Relaxed surfaces of MoS4B2 (P-6m2)

Miller indices refer to the conventional cell with roughly a = 3.1 Å, c = 13.1 Å. A slab's termination, or an adsorbate's site, needn't be the most stable one. Unless it was free, the lattice is the bulk crystal's, which may come from another functional.

A (0001) slab (2 B, 1 Mo and 4 S atoms), relaxed in r2SCAN+rVV10 with the first 3 atoms held:
7
Lattice="3.0965 0 0 -1.5482 2.6816 0 0 0 24.4121" pbc="T T F"
B 0 1.788 9.851
S 0 0 10.687
S 0 1.788 13.959
S 0 0 7.29
B 0 1.788 8.126
Mo 0 0 15.541
S 0 1.788 17.122

A (11-22) slab (32 B, 16 Mo and 64 S atoms), relaxed in r2SCAN+rVV10:
112
Lattice="10.7265 0 0 0 13.4652 0 0 0 26.6339" pbc="T T F"
S 8.373 0.085 6.416
S 1.811 1.175 7.023
Mo 10.543 0.096 7.35
S 2.753 6.783 7.737
S 8.114 6.783 7.739
S 4.392 11.771 8.159
S 5.348 4.958 8.349
S 10.718 4.955 8.349
S 9.889 11.586 8.358
B 4.411 6.574 8.543
B 9.767 6.564 8.557
Mo 8.139 13.168 8.697
Mo 2.695 13.283 8.672
S 4.521 1.254 8.919
B 1.677 5.608 8.958
B 7.032 5.614 8.959
S 9.819 1.33 9.127
S 5.349 8.073 9.167
S 10.718 8.064 9.169
B 1.673 7.193 9.376
B 7.03 7.198 9.378
S 1.791 11.348 9.79
S 7.14 11.297 9.769
S 2.671 4.36 9.943
S 8.031 4.372 9.945
B 4.416 5.235 10.113
B 9.775 5.242 10.112
Mo 5.342 12.815 10.123
Mo 10.697 12.83 10.24
S 7.134 0.849 10.537
S 1.807 0.874 10.591
B 4.413 6.94 10.556
B 9.774 6.94 10.555
S 2.673 7.785 10.845
S 8.035 7.785 10.846
S 4.465 10.921 11.348
S 5.355 4.044 11.417
S 10.719 4.047 11.421
S 9.826 10.922 11.419
B 1.785 4.85 11.641
B 7.144 4.851 11.645
Mo 2.66 12.421 11.76
Mo 8.006 12.414 11.769
S 4.479 0.457 12.092
B 1.784 6.528 12.081
B 7.147 6.529 12.083
S 9.797 0.474 12.175
S 5.354 7.338 12.278
S 10.72 7.339 12.282
S 2.669 3.651 12.882
S 8.031 3.653 12.883
S 1.769 10.529 12.944
S 7.143 10.511 12.944
B 4.454 4.474 13.098
B 9.817 4.476 13.101
Mo 5.346 12.032 13.294
Mo 10.709 12.05 13.34
B 4.454 6.141 13.533
B 9.818 6.143 13.536
S 1.78 0.106 13.69
S 7.132 0.088 13.69
S 2.668 6.964 13.751
S 8.032 6.966 13.752
S 5.356 3.278 14.352
S 10.717 3.279 14.356
S 4.434 10.143 14.459
S 9.842 10.16 14.542
B 1.783 4.088 14.551
B 7.147 4.089 14.553
Mo 2.643 11.668 14.864
Mo 8.023 11.661 14.874
B 1.781 5.766 14.989
B 7.148 5.767 14.993
S 5.356 6.57 15.213
S 10.719 6.573 15.217
S 4.463 13.16 15.215
S 9.828 13.161 15.286
S 2.672 2.832 15.788
S 8.036 2.831 15.789
S 7.17 9.743 16.043
B 4.411 3.677 16.079
B 9.777 3.677 16.078
S 1.771 9.768 16.097
Mo 5.334 11.253 16.394
B 4.411 5.375 16.522
B 9.779 5.382 16.521
Mo 10.706 11.267 16.511
S 2.668 6.245 16.689
S 8.035 6.257 16.691
S 7.154 12.735 16.844
S 1.777 12.785 16.865
B 1.667 3.419 17.256
B 7.036 3.423 17.258
S 10.712 2.544 17.466
S 5.355 2.553 17.465
S 4.455 9.287 17.507
B 1.669 5.003 17.675
B 7.04 5.009 17.676
S 9.884 9.363 17.715
Mo 2.776 10.915 17.937
Mo 8.059 10.8 17.962
B 9.774 4.043 18.091
B 4.404 4.053 18.077
S 5.355 5.662 18.285
S 10.711 5.659 18.285
S 4.526 12.496 18.276
S 9.755 12.311 18.475
S 2.75 3.834 18.895
S 8.116 3.834 18.897
Mo 5.18 10.521 19.284
S 7.174 9.442 19.611
S 3.01 10.532 20.218

A (11-22) slab (32 B, 16 Mo and 64 S atoms), relaxed in r2SCAN+rVV10:
112
Lattice="10.7265 0 0 0 13.4652 0 0 0 26.6339" pbc="T T F"
S 8.258 0.161 6.45
S 1.793 0.962 6.906
Mo 10.44 0.06 7.288
S 2.766 6.802 7.615
S 8.108 6.767 7.751
B 4.502 6.676 8.104
S 4.442 11.769 8.154
S 0.015 4.954 8.341
S 9.86 11.557 8.33
S 5.306 4.997 8.375
B 9.767 6.543 8.597
Mo 8.117 13.145 8.729
Mo 2.74 13.251 8.653
S 4.509 1.248 8.94
B 1.701 5.608 8.924
B 7.016 5.606 8.959
S 9.82 1.31 9.096
S 5.305 8.005 9.163
S 0.016 8.05 9.15
B 1.699 7.194 9.338
B 7.014 7.187 9.374
S 1.814 11.334 9.78
S 7.141 11.273 9.802
S 2.689 4.37 9.932
S 8.014 4.368 9.953
B 9.755 5.236 10.116
Mo 5.357 12.806 10.135
B 4.46 5.224 10.184
Mo 10.703 12.811 10.208
S 7.141 0.841 10.556
S 1.808 0.856 10.556
B 4.46 6.905 10.62
B 9.756 6.931 10.556
S 2.691 7.772 10.822
S 8.018 7.773 10.845
S 5.357 4.019 11.431
S 10.708 4.052 11.399
S 4.475 10.916 11.364
S 9.837 10.913 11.41
B 1.782 4.852 11.619
B 7.135 4.845 11.657
Mo 2.665 12.415 11.754
Mo 8.013 12.405 11.777
S 4.48 0.453 12.097
S 9.814 0.463 12.147
B 1.782 6.532 12.057
B 7.137 6.523 12.093
S 5.356 7.348 12.296
S 10.708 7.34 12.254
S 2.663 3.656 12.874
S 8.026 3.652 12.898
S 1.78 10.525 12.941
S 7.15 10.509 12.961
B 4.45 4.469 13.11
B 9.813 4.477 13.09
Mo 5.356 12.034 13.305
Mo 10.719 12.048 13.329
B 4.449 6.14 13.544
B 9.814 6.148 13.524
S 1.787 0.108 13.673
S 7.143 0.091 13.693
S 2.663 6.965 13.736
S 8.027 6.961 13.76
S 10.719 3.269 14.338
S 5.345 3.277 14.38
B 1.774 4.094 14.541
S 4.451 10.154 14.487
S 9.843 10.164 14.537
B 7.145 4.085 14.577
Mo 2.65 11.677 14.857
Mo 8.029 11.667 14.88
B 1.771 5.772 14.977
B 7.146 5.765 15.015
S 5.345 6.565 15.235
S 10.72 6.598 15.203
S 4.474 13.169 15.224
S 9.838 13.166 15.27
S 2.654 2.844 15.789
S 8.055 2.845 15.812
B 9.823 3.712 16.014
B 4.393 3.686 16.078
S 1.778 9.776 16.077
S 7.172 9.761 16.078
Mo 5.34 11.271 16.426
B 4.392 5.38 16.518
B 9.823 5.393 16.45
Mo 10.72 11.276 16.498
S 2.65 6.249 16.681
S 8.052 6.247 16.701
S 1.777 12.809 16.832
S 7.177 12.748 16.854
B 1.651 3.43 17.26
B 7.062 3.423 17.296
S 5.379 2.567 17.484
S 10.669 2.612 17.471
S 4.457 9.307 17.538
B 1.652 5.011 17.675
B 7.065 5.008 17.71
S 9.872 9.369 17.694
Mo 2.754 10.937 17.905
B 4.403 4.074 18.037
Mo 8.103 10.832 17.981
S 10.669 5.62 18.259
S 5.379 5.663 18.293
S 4.496 12.525 18.304
B 9.865 3.941 18.53
S 9.806 12.314 18.48
S 2.745 3.85 18.883
S 8.129 3.815 19.019
Mo 5.077 10.557 19.346
S 7.156 9.655 19.728
S 2.895 10.456 20.184

A (10-14) slab (24 B, 12 Mo and 48 S atoms), relaxed in r2SCAN+rVV10 with the first 30 atoms held:
84
Lattice="6.1929 0 0 0 16.9346 0 0 0 27.0305" pbc="T T F"
S 1.548 14.195 11.44
S 4.645 14.195 11.44
S 0 10.049 11.512
S 3.096 10.049 11.512
Mo 1.548 11.839 11.822
Mo 4.645 11.839 11.822
B 0 2.138 11.967
B 3.096 2.138 11.967
S 0 0.359 12.821
S 3.096 0.359 12.821
S 1.548 4.686 12.898
S 4.645 4.686 12.898
B 0 3.473 13.06
B 3.096 3.473 13.06
S 0 12.497 13.515
S 3.096 12.497 13.515
S 1.548 8.35 13.587
S 4.645 8.35 13.587
Mo 0 10.14 13.897
Mo 3.096 10.14 13.897
B 1.548 0.439 14.042
B 4.645 0.439 14.042
S 1.548 15.595 14.896
S 4.645 15.595 14.896
S 0 2.987 14.973
S 3.096 2.987 14.973
B 1.548 1.774 15.135
B 4.645 1.774 15.135
S 1.548 10.798 15.59
S 4.645 10.798 15.59
S 1.548 16.834 6.064
S 4.645 7.836 6.889
S 1.548 7.635 7.051
S 0.002 13.64 7.261
S 3.094 13.64 7.261
B 3.181 6.962 7.659
B 6.109 6.962 7.659
Mo 1.548 15.401 7.651
Mo 4.645 15.355 7.701
S 3.147 3.925 8.735
S 6.142 3.925 8.735
B 3.721 5.825 8.807
B 5.568 5.825 8.807
S 0 16.04 9.329
S 3.096 16.04 9.329
S 1.548 11.822 9.41
S 4.645 11.825 9.404
Mo 0.01 13.618 9.715
Mo 3.087 13.618 9.715
B 1.548 3.845 9.881
B 4.645 3.726 9.969
S 1.548 2.07 10.743
S 3.152 6.27 10.666
S 6.138 6.27 10.666
S 4.645 1.992 10.785
B 1.548 5.173 10.979
B 4.645 5.089 11.065
S 3.099 6.599 15.742
S 6.19 6.599 15.742
Mo 1.548 8.425 15.989
Mo 4.645 8.399 16.014
B 0 15.692 16.095
B 3.096 15.692 16.095
S 0 13.907 16.942
S 3.097 13.907 16.942
S 1.548 1.311 17.023
S 4.645 1.317 17.025
B 0 0.115 17.186
B 3.096 0.115 17.186
S 3.102 8.998 17.736
S 6.188 8.998 17.736
S 1.548 4.88 17.81
B 1.548 14.153 18.03
B 4.645 14.153 18.03
Mo 0.028 6.643 18.115
Mo 3.068 6.643 18.115
B 1.548 15.46 19.081
B 4.645 15.46 19.081
S 0 16.58 19.105
S 3.097 16.58 19.105
S 4.645 5.494 19.324
S 1.548 7.273 19.795
S 1.548 13.758 19.852
S 4.645 13.757 19.853

A (10-13) slab (20 B, 10 Mo and 40 S atoms), relaxed in r2SCAN+rVV10 with the first 24 atoms held:
70
Lattice="6.1929 0 0 1.5482 15.3767 0 0 0 26.0066" pbc="T T F"
S 1.548 5.628 11.352
S 4.645 5.628 11.352
S 1.548 9.352 11.541
S 4.645 9.352 11.541
Mo 3.096 11.168 11.607
Mo 6.193 11.168 11.607
B 3.096 4.448 11.677
B 6.193 4.448 11.677
S 3.096 1.331 11.861
S 6.193 1.331 11.861
B 1.548 1.575 13.06
B 4.645 1.575 13.06
S 1.548 12.048 13.196
S 4.645 12.048 13.196
S 3.096 4.225 13.638
S 6.193 4.225 13.638
S 3.096 7.949 13.826
S 6.193 7.949 13.826
Mo 1.548 9.765 13.892
Mo 4.645 9.765 13.892
B 1.548 3.045 13.962
B 4.645 3.045 13.962
S 3.096 15.304 14.146
S 6.193 15.304 14.146
S 6.192 3.883 7.32
S 3.097 13.53 7.742
S 6.193 13.706 7.703
S 3.097 6.207 8.522
B 1.116 4.3 8.711
B 5.077 4.3 8.71
S 6.193 7.004 9.017
S 6.193 10.774 9.196
S 3.097 10.863 9.186
Mo 1.433 12.654 9.218
Mo 4.761 12.654 9.218
B 1.425 5.797 9.418
B 4.768 5.797 9.418
S 1.58 2.677 9.599
S 4.612 2.678 9.6
B 6.193 2.947 10.798
B 3.096 2.975 10.798
S 3.097 13.466 10.798
S 6.193 13.507 10.899
B 3.099 0.197 15.315
B 6.19 0.195 15.316
S 3.096 10.595 15.525
S 6.193 10.577 15.526
S 1.547 2.848 15.908
S 4.645 2.845 15.899
S 1.586 6.416 16.131
S 4.607 6.416 16.131
B 3.099 1.683 16.214
B 6.19 1.682 16.215
Mo 3.096 8.298 16.224
Mo 6.193 8.261 16.202
S 1.544 13.891 16.42
S 4.649 13.893 16.418
B 6.193 14.41 17.346
B 3.097 14.283 17.478
S 1.512 9.105 17.891
S 4.68 9.104 17.891
B 4.645 0.41 18.181
S 3.101 1.476 18.213
S 6.189 1.471 18.213
B 1.549 0.35 18.352
Mo 1.548 6.857 18.382
Mo 4.644 6.857 18.382
S 6.193 5.273 18.987
S 3.099 14.161 19.307
S 3.096 6.871 20.074
